Relaxed structures from a DFT study of randomly placed C atoms on N sites in Mo2N (I41/amd); 3.1 per 100 lattice sites, or 9% of the N sites

They can include metastable forms, forms that only their symmetry keeps from distorting, and reference structures, such as a clean host or a free molecule. Many lattices were held, and may come from another functional. Learned potentials proposed many of the starting structures, and made any amorphous part.

A periodic cell (6 C, 128 Mo and 58 N atoms), relaxed in PBEsol with the lattice free:
192
Lattice="-6.2886 -10.5015 -4.0607 10.4813 -6.3017 -4.0589 2.0964 -6.2949 12.1661" pbc="T T T"
Mo 2.094 -14.694 -6.257
Mo 4.188 -16.799 -6.113
Mo 4.2 -12.599 -6.092
N 4.194 -14.696 -5.994
N 2.097 -14.702 -4.157
N 6.29 -14.698 -4.162
N -2.095 -10.521 -4.154
N 2.095 -10.503 -4.158
N 6.289 -10.501 -4.161
Mo -2.096 -12.609 -4.059
Mo 2.09 -12.602 -4.063
Mo 6.286 -12.601 -4.042
Mo 2.099 -8.401 -4.042
Mo 6.286 -8.404 -4.043
Mo 0.002 -14.696 -3.889
Mo 4.195 -14.698 -3.894
Mo -4.193 -10.513 -3.892
Mo -0.001 -10.518 -3.888
Mo 4.193 -10.509 -3.895
Mo 8.386 -10.509 -3.896
Mo 4.194 -16.811 -2.202
Mo -4.201 -12.604 -2.185
Mo -0.002 -12.606 -2.171
Mo 4.193 -12.603 -2.19
Mo 8.392 -12.603 -2.195
Mo -4.192 -8.385 -2.208
Mo 0.001 -8.389 -2.203
Mo 4.191 -8.399 -2.198
Mo 8.376 -8.399 -2.199
Mo 4.192 -4.2 -2.189
Mo 2.103 -14.708 -2.059
Mo 6.292 -14.701 -2.054
Mo -2.104 -10.5 -2.056
Mo 2.103 -10.495 -2.06
Mo 6.29 -10.502 -2.052
Mo 2.102 -6.296 -2.053
C -2.111 -12.605 -1.965
C 2.104 -12.602 -1.97
Mo -2.104 -6.295 -2.034
Mo 6.291 -6.299 -2.045
N 2.104 -16.82 -1.937
N 6.292 -16.8 -1.937
N 6.294 -12.602 -1.935
N -2.099 -8.382 -1.937
N 2.095 -8.384 -1.935
N 6.28 -8.401 -1.938
N 2.094 -4.2 -1.925
N 6.288 -4.201 -1.929
N 4.198 -16.8 -0.105
N -4.208 -12.598 -0.084
N -0.001 -12.604 -0.071
N 4.206 -12.602 -0.086
N 8.386 -12.597 -0.09
N 0.002 -8.4 -0.103
N 4.192 -8.404 -0.101
N 8.378 -8.401 -0.102
N 0.002 -4.203 -0.096
N 4.194 -4.209 -0.09
Mo 4.191 -18.9 -0.005
Mo -0.004 -14.707 0.008
Mo 4.191 -14.703 0.013
Mo 8.385 -14.699 0.016
Mo -4.192 -10.497 0.015
Mo 0 -10.505 0.015
Mo 4.19 -10.504 0.013
Mo 8.383 -10.501 0.013
Mo 0.005 -6.3 -0.004
Mo 4.194 -6.309 0.022
Mo 8.381 -6.306 0.018
Mo -0.003 -2.1 0.021
Mo -2.097 -12.599 0.125
Mo 2.1 -12.606 0.12
Mo 2.099 -16.797 0.16
Mo 6.292 -16.793 0.161
Mo 6.293 -12.601 0.156
Mo -2.094 -8.4 0.161
Mo 2.099 -8.403 0.164
Mo 6.288 -8.407 0.159
Mo 10.479 -8.406 0.16
Mo 2.097 -4.204 0.176
Mo 2.089 -18.896 1.858
Mo 6.284 -18.901 1.889
Mo -2.097 -14.701 1.892
Mo 2.098 -14.704 1.855
Mo 6.29 -14.699 1.855
Mo -2.095 -10.51 1.854
Mo 2.094 -10.507 1.853
Mo 6.286 -10.508 1.856
Mo 10.478 -10.493 1.855
Mo 2.098 -6.306 1.874
Mo 6.295 -6.309 1.862
Mo 0.002 -16.799 2.006
Mo 4.196 -16.795 2
Mo -4.183 -12.597 2.017
Mo -0.002 -12.605 2.024
Mo 4.187 -12.6 2.016
Mo 8.39 -12.596 2.011
Mo 0.003 -8.408 1.996
Mo 4.2 -8.404 2.005
Mo 8.39 -8.404 2.003
Mo -0.005 -4.195 2.003
Mo 4.194 -4.209 2.008
N 4.173 -18.897 2.097
N 0.01 -14.706 2.111
N 4.197 -14.699 2.118
N 8.386 -14.693 2.122
N -0.001 -10.518 2.122
N 4.188 -10.505 2.119
N 8.379 -10.503 2.118
C 0.005 -6.302 2.09
N 4.212 -6.321 2.13
N -0.026 -2.083 2.127
N 2.073 -18.897 3.951
C 6.275 -18.896 3.98
C -2.095 -14.699 3.988
N 2.114 -14.698 3.951
N 6.295 -14.679 3.951
N -2.094 -10.482 3.952
N 2.095 -10.502 3.95
N 6.284 -10.493 3.954
N 10.467 -10.492 3.951
N 2.113 -6.302 3.975
N 6.297 -6.302 3.961
Mo 6.277 -21.003 4.075
Mo -2.1 -16.803 4.076
Mo 2.092 -16.797 4.067
Mo 6.28 -16.791 4.073
Mo -2.097 -12.592 4.051
Mo 2.098 -12.601 4.056
Mo 6.288 -12.593 4.07
Mo 10.474 -12.591 4.073
Mo 2.094 -8.405 4.068
Mo 6.284 -8.4 4.074
Mo 2.1 -4.199 4.066
Mo 4.186 -18.894 4.201
Mo -4.191 -14.696 4.208
Mo 0 -14.697 4.211
Mo 4.2 -14.687 4.215
Mo 8.387 -14.683 4.217
Mo 0 -10.492 4.219
Mo 4.191 -10.498 4.216
Mo 8.381 -10.492 4.217
Mo 0.005 -6.297 4.184
Mo 4.197 -6.301 4.224
Mo -0.001 -16.787 5.913
Mo 4.191 -16.8 5.908
Mo 8.385 -16.801 5.903
Mo 0.003 -12.6 5.947
Mo 4.197 -12.595 5.915
Mo 8.385 -12.589 5.919
Mo 0 -8.404 5.912
Mo 4.188 -8.395 5.917
Mo 2.099 -18.897 6.056
Mo -2.096 -14.697 6.082
Mo 2.098 -14.697 6.058
Mo 6.293 -14.691 6.057
Mo 10.48 -14.687 6.057
N -2.098 -12.594 6.139
Mo -2.095 -10.485 6.057
Mo 2.094 -10.496 6.057
Mo 6.29 -10.494 6.061
Mo 10.482 -10.494 6.058
Mo 2.097 -6.294 6.076
N -2.098 -16.8 6.175
N 2.096 -16.798 6.175
N 6.29 -16.795 6.171
N 2.113 -12.597 6.158
N 6.296 -12.594 6.175
N 10.482 -12.592 6.178
N 2.091 -8.396 6.174
N 6.277 -8.398 6.179
N 2.084 -4.196 6.169
C 0.015 -12.592 8.038
N 4.217 -12.6 8.008
N 8.393 -12.595 8.016
N 0.001 -8.374 8.009
N 4.186 -8.414 8.014
Mo 0.011 -14.697 8.131
Mo 0.008 -10.487 8.129
Mo 4.2 -10.502 8.133
Mo 8.377 -10.495 8.129
Mo -2.096 -12.592 8.241
Mo 2.104 -12.593 8.262
Mo 6.298 -12.596 8.273
Mo 10.482 -12.599 8.274
Mo 2.095 -8.389 8.273
Mo 6.281 -8.397 8.279
Mo 2.096 -10.498 9.969
Mo 2.095 -6.282 9.969
Mo 4.189 -8.401 10.119
N -0.002 -10.487 10.228
N 2.097 -6.311 12.067

A periodic cell (6 C, 128 Mo and 58 N atoms), relaxed in PBEsol with the lattice free:
192
Lattice="-8.3868 4.198 -8.1084 8.3871 4.1981 -8.109 0.0001 -12.6015 -8.1127" pbc="T T T"
Mo -0.005 -4.205 -22.319
N 0.001 -2.106 -22.209
Mo -2.092 -4.204 -20.253
Mo 2.096 -4.199 -20.253
Mo -4.192 -6.305 -20.116
Mo 0 -6.296 -20.107
Mo 4.192 -6.297 -20.144
Mo 0.002 -2.094 -20.108
Mo 0.007 2.091 -20.104
Mo -4.192 -4.209 -18.417
Mo 0.001 -4.208 -18.412
Mo 4.194 -4.199 -18.415
Mo 0 -0.002 -18.396
Mo -0.001 4.197 -18.404
Mo -2.097 -6.304 -18.271
Mo 2.101 -6.298 -18.256
Mo -2.098 -2.107 -18.271
Mo 2.106 -2.101 -18.264
C -2.097 -0.003 -18.182
N -2.097 -4.219 -18.149
N 2.099 -4.198 -18.149
N 2.114 -0.004 -18.145
N -4.193 -4.202 -16.322
N 0.002 -4.183 -16.316
N 4.194 -4.183 -16.318
N 0.011 0.006 -16.295
N -0.001 4.203 -16.308
Mo -4.205 -6.299 -16.209
Mo -0.002 -6.298 -16.201
Mo 4.201 -6.294 -16.196
Mo -4.193 -2.105 -16.204
Mo 0.004 -2.096 -16.206
Mo 4.192 -2.098 -16.207
Mo -0.002 2.102 -16.203
Mo 0.011 6.3 -16.198
Mo -6.292 -8.406 -16.054
Mo -2.101 -8.406 -16.064
Mo 2.099 -8.4 -16.087
Mo 6.295 -8.4 -16.068
Mo -6.291 -4.201 -16.057
Mo -2.094 -4.191 -16.055
Mo 2.097 -4.2 -16.053
Mo 6.29 -4.198 -16.055
Mo -2.095 -0.008 -16.086
Mo -2.099 4.196 -16.05
Mo 2.098 0.006 -16.049
Mo 2.094 4.199 -16.049
Mo -6.288 -6.299 -14.357
Mo -2.099 -6.304 -14.366
Mo 2.096 -6.312 -14.367
Mo 6.293 -6.308 -14.361
Mo -6.289 -2.103 -14.355
Mo -2.099 -2.104 -14.359
Mo 6.293 -2.104 -14.353
Mo 2.1 2.093 -14.351
Mo -2.099 6.297 -14.361
Mo 2.096 -2.1 -14.319
Mo -2.096 2.1 -14.319
Mo 2.098 6.293 -14.343
Mo -4.193 -8.398 -14.223
Mo 0.006 -8.406 -14.195
Mo 4.191 -8.403 -14.193
Mo -4.195 -4.198 -14.217
Mo 0.004 -4.2 -14.213
Mo 4.188 -4.201 -14.214
Mo -4.192 -0.004 -14.203
Mo -0.005 -0.002 -14.195
Mo 4.194 -0.007 -14.207
Mo -0.008 4.199 -14.204
N -4.192 -6.288 -14.105
N 0 -6.306 -14.106
N 4.192 -6.306 -14.099
N -4.196 -2.101 -14.1
N -0.012 -2.103 -14.106
N 4.203 -2.108 -14.105
N -4.204 2.093 -14.103
N 0.009 2.099 -14.102
N 4.198 2.08 -14.092
N -0.016 6.299 -14.091
N -6.29 -6.296 -12.259
N -2.098 -6.306 -12.267
N 2.097 -6.32 -12.266
N 6.291 -6.296 -12.26
N -6.29 -2.1 -12.255
N -2.114 -2.119 -12.263
N 6.308 -2.099 -12.259
N 2.114 2.116 -12.258
N -2.098 6.314 -12.263
Mo -2.105 -4.206 -12.151
Mo 6.301 -4.199 -12.169
C 2.097 -2.103 -12.224
C -2.095 2.096 -12.226
Mo 2.105 4.204 -12.168
N 2.087 6.308 -12.244
Mo -2.101 -8.403 -12.149
Mo 2.097 -8.409 -12.146
Mo -6.294 -4.199 -12.144
Mo 2.097 -4.21 -12.142
Mo -6.297 0 -12.145
Mo -2.104 -0.009 -12.137
Mo 2.101 0.004 -12.136
Mo 6.3 0.003 -12.145
Mo -2.094 4.203 -12.149
Mo 0.001 -10.506 -12.008
Mo -4.192 -6.302 -12.007
Mo -0.001 -6.307 -12.008
Mo 4.193 -6.298 -12
Mo -4.196 -2.106 -12
Mo -0.001 -2.104 -12.01
Mo 4.193 -2.107 -12.004
Mo -4.192 2.095 -12.005
Mo 0.001 2.095 -12.002
Mo 4.197 2.103 -11.993
Mo -0.001 -8.408 -10.309
Mo -4.191 -4.208 -10.301
Mo -0.005 -4.202 -10.31
Mo 4.195 -4.197 -10.298
Mo -4.196 0 -10.302
Mo 0.001 -0.003 -10.306
Mo 4.196 -0.004 -10.303
Mo -4.197 4.189 -10.306
Mo 0.001 4.195 -10.27
Mo 4.197 4.197 -10.265
Mo -2.099 -10.5 -10.154
Mo 2.096 -10.505 -10.163
Mo -2.094 -6.305 -10.161
Mo 2.088 -6.31 -10.16
Mo -2.097 -2.11 -10.157
Mo 6.293 -2.097 -10.163
Mo -6.295 2.097 -10.157
Mo 2.095 2.099 -10.155
Mo 6.29 2.102 -10.155
Mo -6.284 -2.104 -10.149
Mo 2.089 -2.107 -10.13
Mo -2.091 2.094 -10.133
N -2.112 4.191 -10.056
N 2.098 4.199 -10.075
N 6.305 4.203 -10.057
N -2.097 -8.402 -10.045
N 2.095 -8.408 -10.043
N -2.096 -4.207 -10.045
N 2.08 -4.209 -10.045
N -6.291 -0.004 -10.039
N -2.095 -0.01 -10.04
N 2.097 -0.006 -10.041
N 6.289 0.013 -10.039
N -6.291 4.195 -10.045
N -0.001 -8.402 -8.211
N -4.191 -4.196 -8.202
N -0.006 -4.209 -8.208
N 4.186 -4.207 -8.197
N -4.195 0 -8.204
N 0.001 -0.021 -8.206
N 4.196 -0.018 -8.206
N -4.211 4.2 -8.209
C -0.011 4.198 -8.177
C 4.206 4.202 -8.175
Mo 0.006 -10.499 -8.096
Mo -0.002 -6.303 -8.094
Mo -4.195 -2.104 -8.088
Mo -0.006 -2.11 -8.088
Mo 4.203 -2.108 -8.095
Mo -4.207 2.1 -8.112
Mo -0.002 2.091 -8.086
Mo 4.2 2.095 -8.09
Mo -2.098 -4.206 -7.946
Mo 2.095 -4.204 -7.95
Mo -2.095 -0.002 -7.943
Mo 2.1 -0.012 -7.945
Mo 2.101 2.106 -6.26
Mo -2.098 -2.109 -6.246
Mo 2.095 -2.11 -6.249
Mo -2.098 2.102 -6.246
Mo 0.004 -8.401 -6.106
Mo 0.003 -4.204 -6.102
Mo -4.192 -0.007 -6.107
Mo 0.007 -0.008 -6.1
Mo 4.193 -0.008 -6.101
N 0.007 -6.304 -5.989
N -0.002 -2.107 -5.984
C -4.192 2.099 -6.017
N 0.017 2.096 -5.99
N 4.193 2.097 -5.993
N -2.098 -2.097 -4.151
N 2.08 -2.102 -4.154
N 2.101 2.093 -4.157
N -2.089 2.1 -4.143
Mo -2.101 0.002 -4.049
Mo 2.09 -0.003 -4.043
Mo -0.004 -2.098 -3.887
Mo 0 0.001 -2.192
N 0.016 0.003 -0.096

A periodic cell (6 C, 128 Mo and 58 N atoms), relaxed in PBEsol with the lattice free:
192
Lattice="-8.392 8.4046 0.0038 2.1003 2.0983 -12.1329 -10.4935 -10.5111 -4.0464" pbc="T T T"
Mo -10.479 -6.311 -14.317
Mo -14.685 -2.105 -14.315
Mo -10.489 -2.105 -14.314
Mo -6.292 -2.104 -14.315
Mo -14.681 2.097 -14.315
Mo -10.488 2.099 -14.317
Mo -8.39 -8.4 -14.173
Mo -12.586 -4.204 -14.164
Mo -8.382 -4.201 -14.168
Mo -4.193 -4.206 -14.169
Mo -12.586 -0.001 -14.16
Mo -8.389 -0.003 -14.163
N -8.375 -6.296 -14.064
N -12.583 -2.099 -14.059
N -8.389 -2.1 -14.057
N -4.194 -2.106 -14.061
N -12.583 2.101 -14.058
N -8.39 2.098 -14.06
N -10.46 -6.289 -12.226
N -6.281 -6.297 -12.224
N -14.667 -2.083 -12.224
N -10.482 -2.093 -12.22
N -6.289 -2.104 -12.224
N -2.094 -2.102 -12.222
N -10.485 2.105 -12.225
N -6.29 2.099 -12.225
N -2.094 2.101 -12.221
Mo -6.291 4.201 -12.156
N -6.291 6.302 -12.221
Mo -10.482 -4.199 -12.145
Mo -6.29 -4.201 -12.128
Mo -14.673 0.006 -12.116
Mo -10.486 0.008 -12.115
Mo -6.293 -0.004 -12.121
Mo -2.097 0.001 -12.131
Mo -10.484 4.203 -12.127
Mo -2.103 4.202 -12.13
Mo -6.293 8.408 -12.133
Mo -8.381 -6.296 -11.967
Mo -12.583 -2.105 -11.965
Mo -8.39 -2.108 -11.964
Mo -4.193 -2.096 -11.968
Mo -12.585 2.097 -11.964
Mo -8.389 2.112 -11.964
Mo -4.191 2.098 -11.967
Mo 0.004 2.11 -11.969
Mo -8.39 6.289 -11.961
Mo -4.191 6.304 -11.959
Mo -12.59 -4.211 -10.271
Mo -8.397 -4.204 -10.263
Mo -16.782 -0.012 -10.276
Mo -12.586 0.006 -10.267
Mo -8.392 -0.002 -10.273
Mo -4.197 -0.003 -10.272
Mo -8.387 4.206 -10.256
Mo -4.198 -4.203 -10.235
Mo 0.003 0.004 -10.248
Mo -4.193 4.201 -10.22
Mo -10.491 -6.309 -10.13
C -10.5 -4.204 -10.053
Mo -14.697 -2.106 -10.119
Mo -10.49 -2.102 -10.124
Mo -6.287 -2.114 -10.12
Mo -2.099 -2.105 -10.117
Mo -14.678 2.091 -10.115
Mo -10.499 2.099 -10.121
Mo -6.284 2.09 -10.128
Mo -2.088 2.101 -10.117
C -6.29 4.2 -10.064
Mo -6.286 6.307 -10.124
N -10.487 -8.422 -10.029
N -14.711 -4.208 -10.022
N -6.296 -4.216 -10.026
N -14.686 -0.008 -10.011
N -10.492 0.012 -10.01
N -6.299 -0.025 -10.016
N -2.107 0 -10.03
N -10.499 4.203 -10.025
N -2.062 4.206 -10.028
N -6.281 8.428 -10.033
N -12.608 -4.216 -8.173
N -8.406 -4.216 -8.171
N -16.785 -0.011 -8.183
N -12.591 -0.027 -8.173
N -8.4 -0.017 -8.181
N -4.215 -0.007 -8.182
C 0.001 0 -8.162
N -8.403 4.179 -8.168
Mo -12.596 -6.313 -8.08
Mo -8.407 -6.313 -8.083
C -4.205 -4.217 -8.142
Mo -16.783 -2.11 -8.082
Mo -12.595 -2.113 -8.072
Mo -8.407 -2.115 -8.079
Mo -4.205 -2.107 -8.068
Mo -12.595 2.087 -8.066
Mo -8.393 2.091 -8.101
Mo -4.2 2.097 -8.072
Mo 0.008 2.105 -8.079
C -4.181 4.206 -8.13
Mo -8.391 6.302 -8.079
Mo -4.19 6.314 -8.073
Mo -10.499 -4.214 -7.962
Mo -6.287 4.192 -7.972
Mo -10.492 -8.415 -7.933
Mo -14.693 -4.216 -7.93
Mo -6.296 -4.216 -7.933
Mo -14.689 -0.018 -7.92
Mo -10.495 -0.014 -7.915
Mo -6.299 0 -7.921
Mo -2.099 -0.004 -7.937
Mo -10.501 4.187 -7.929
Mo -2.092 4.21 -7.936
Mo -6.291 8.404 -7.938
Mo -10.498 -6.323 -6.234
Mo -6.306 -6.309 -6.233
Mo -14.692 -2.117 -6.225
Mo -10.495 -2.112 -6.227
Mo -6.301 -2.12 -6.226
Mo -10.492 2.096 -6.217
Mo -6.296 2.095 -6.227
Mo -2.091 2.1 -6.238
Mo -10.491 6.297 -6.238
Mo -6.3 6.31 -6.239
Mo -8.398 -8.415 -6.082
Mo -12.592 -4.212 -6.071
Mo -8.399 -4.217 -6.07
Mo -12.599 -0.015 -6.068
Mo -8.394 -0.014 -6.084
Mo -4.192 -0.006 -6.076
Mo -8.391 4.195 -6.074
Mo -8.391 8.4 -6.065
N -12.594 -6.312 -5.975
N -8.405 -6.319 -5.979
Mo -4.206 -4.21 -6.048
N -16.79 -2.111 -5.977
N -12.593 -2.114 -5.968
N -8.399 -2.129 -5.975
N -4.2 -2.107 -5.972
N -12.61 2.092 -5.97
C -8.393 2.091 -6.008
N -4.18 2.098 -5.976
Mo -4.199 4.2 -6.041
N -8.397 6.308 -5.982
N -10.496 -6.308 -4.141
N -6.304 -6.311 -4.14
N -14.689 -2.108 -4.132
N -10.493 -2.11 -4.134
N -6.299 -2.106 -4.13
N -2.102 -2.105 -4.146
N -10.501 2.096 -4.121
N -6.286 2.098 -4.132
N -2.091 2.095 -4.14
N -6.302 6.299 -4.138
Mo -10.493 -8.408 -4.037
Mo -14.688 -4.209 -4.031
Mo -10.493 -4.209 -4.029
Mo -6.303 -4.208 -4.034
Mo -14.688 -0.005 -4.031
Mo -10.49 -0.007 -4.033
Mo -6.299 0 -4.036
Mo -2.106 -0.004 -4.035
Mo -10.484 4.201 -4.03
Mo -6.303 4.2 -4.028
Mo -12.591 -6.304 -3.881
Mo -8.396 -6.304 -3.886
Mo -16.785 -2.103 -3.884
Mo -12.59 -2.103 -3.879
Mo -8.395 -2.1 -3.883
Mo -4.2 -2.103 -3.88
Mo -12.592 2.1 -3.881
Mo -8.394 2.099 -3.917
Mo -4.194 2.1 -3.886
Mo -8.394 6.297 -3.885
Mo -4.197 -4.204 -2.183
Mo -8.393 -0.004 -2.185
Mo -4.197 -0.001 -2.182
Mo -8.394 4.204 -2.182
Mo -4.196 4.194 -2.184
Mo -8.393 8.398 -2.184
Mo -6.291 -2.103 -2.024
Mo -2.1 -2.103 -2.039
Mo -10.49 2.101 -2.019
Mo -6.293 2.1 -2.029
Mo -2.102 2.098 -2.034
Mo -6.298 6.297 -2.03
N -6.296 0 -1.93
N -2.099 -0.002 -1.93
N -10.492 4.204 -1.924
N -6.294 4.199 -1.921
N 0 0.003 -0.097
N -4.197 4.202 -0.089
